Relaxed structures from a DFT study of a free-standing (010) film of 6 cation layers cut from polar orthorhombic (Pca21) ZrO2; polar axis c, with 2 HF taken up on each face per 27 Å² cell

They can include metastable forms, forms that only their symmetry keeps from distorting, and reference structures, such as a clean host or a free molecule. Many lattices were held, and may come from another functional. Learned potentials proposed many of the starting structures, and made any amorphous part.

A film (4 F, 4 H, 24 O and 12 Zr atoms), relaxed in r2SCAN+rVV10:
44
Lattice="5.0847 0 0 0 5.2732 0 0 0 29.9" pbc="T T F"
H 4.174 4.888 7.001
H 0.875 2.279 7.099
O 0.26 1.662 7.526
F 2.244 3.452 7.496
O 4.757 4.305 7.504
F 2.782 0.86 7.576
Zr 3.802 2.6 8.637
Zr 1.172 5.259 8.644
O 0.032 3.674 9.84
O 2.564 4.195 9.815
O 0.023 1.069 9.981
O 2.584 1.533 9.997
Zr 1.333 2.727 11.144
Zr 3.832 5.159 11.135
O 3.021 3.408 12.189
O 0.478 4.513 12.177
O 2.962 0.787 12.736
O 0.424 1.859 12.742
Zr 1.246 0.135 13.809
Zr 3.795 2.496 13.82
O 2.539 4.089 14.849
O 5.081 3.819 14.852
O 5.08 1.183 15.168
O 2.539 1.451 15.171
Zr 1.252 2.777 16.206
Zr 3.792 5.132 16.206
O 2.98 3.405 17.271
O 0.437 4.504 17.271
O 3.023 0.753 17.846
O 0.481 1.883 17.844
Zr 1.296 0.118 18.885
Zr 3.839 2.52 18.886
O 0.002 3.742 20.028
O 2.545 4.169 20.028
O 0.017 1.082 20.197
O 2.56 1.556 20.197
Zr 1.234 2.687 21.37
Zr 3.775 5.224 21.37
O 2.86 3.53 22.444
O 0.318 4.382 22.443
F 2.301 0.906 22.542
F 4.843 1.733 22.542
H 3.47 2.93 22.898
H 0.927 4.982 22.899

A film (4 F, 4 H, 24 O and 12 Zr atoms), relaxed in r2SCAN+rVV10:
44
Lattice="5.0847 0 0 0 5.2732 0 0 0 30" pbc="T T F"
H 4.162 4.895 7.016
H 0.862 2.287 7.117
O 0.248 1.67 7.544
F 2.231 3.459 7.512
O 4.744 4.314 7.523
F 2.769 0.869 7.591
Zr 3.788 2.607 8.654
Zr 1.161 5.268 8.662
O 2.554 4.198 9.828
O 0.022 3.683 9.854
O 0.011 1.08 9.999
O 2.571 1.534 10.014
Zr 3.826 5.158 11.149
Zr 1.325 2.737 11.158
O 3.036 3.396 12.189
O 0.493 4.532 12.178
O 2.974 0.776 12.767
O 0.436 1.876 12.772
Zr 1.235 0.146 13.828
Zr 3.783 2.492 13.838
O 5.07 3.84 14.845
O 2.528 4.075 14.842
O 5.069 1.211 15.197
O 2.528 1.429 15.199
Zr 1.253 2.795 16.207
Zr 3.794 5.12 16.207
O 3.088 3.34 17.204
O 0.545 4.576 17.204
O 3.081 0.704 17.911
O 0.539 1.938 17.91
Zr 1.242 0.158 18.911
Zr 3.784 2.484 18.912
O 5.063 3.883 19.899
O 2.52 4.033 19.898
O 5.057 1.251 20.278
O 2.514 1.392 20.278
Zr 1.253 2.783 21.261
Zr 3.796 5.133 21.261
O 3.16 3.287 22.162
O 0.618 4.629 22.162
F 3.268 0.672 22.94
F 0.725 1.973 22.941
H 3.435 2.862 22.984
H 0.892 5.054 22.984

A film (4 F, 4 H, 24 O and 12 Zr atoms), relaxed in r2SCAN+rVV10:
44
Lattice="5.0847 0 0 0 5.2732 0 0 0 29.9" pbc="T T F"
H 3.433 0.235 6.994
H 0.89 2.425 6.993
F 3.271 3.312 7.036
F 0.729 4.62 7.035
O 3.162 0.657 7.818
O 0.619 2.003 7.818
Zr 1.252 0.155 8.717
Zr 3.794 2.504 8.718
O 5.056 3.899 9.697
O 2.513 4.035 9.696
O 5.062 1.259 10.081
O 2.519 1.402 10.081
Zr 1.243 2.807 11.064
Zr 3.785 5.129 11.064
O 3.096 3.343 12.057
O 0.553 4.593 12.057
O 3.097 0.708 12.78
O 0.554 1.955 12.78
Zr 1.247 0.176 13.771
Zr 3.789 2.489 13.771
O 5.066 3.875 14.755
O 2.524 4.062 14.755
O 5.066 1.239 15.145
O 2.524 1.425 15.145
Zr 1.247 2.813 16.129
Zr 3.789 5.125 16.129
O 3.097 3.345 17.12
O 0.555 4.592 17.12
O 3.096 0.707 17.843
O 0.554 1.957 17.843
Zr 1.243 0.171 18.836
Zr 3.785 2.493 18.836
O 5.062 3.897 19.819
O 2.519 4.039 19.818
O 5.056 1.263 20.203
O 2.514 1.399 20.204
Zr 1.253 2.793 21.182
Zr 3.795 5.142 21.182
O 3.162 3.295 22.082
O 0.62 4.64 22.082
F 3.275 0.679 22.865
F 0.732 1.985 22.865
H 3.434 2.871 22.905
H 0.891 5.063 22.907
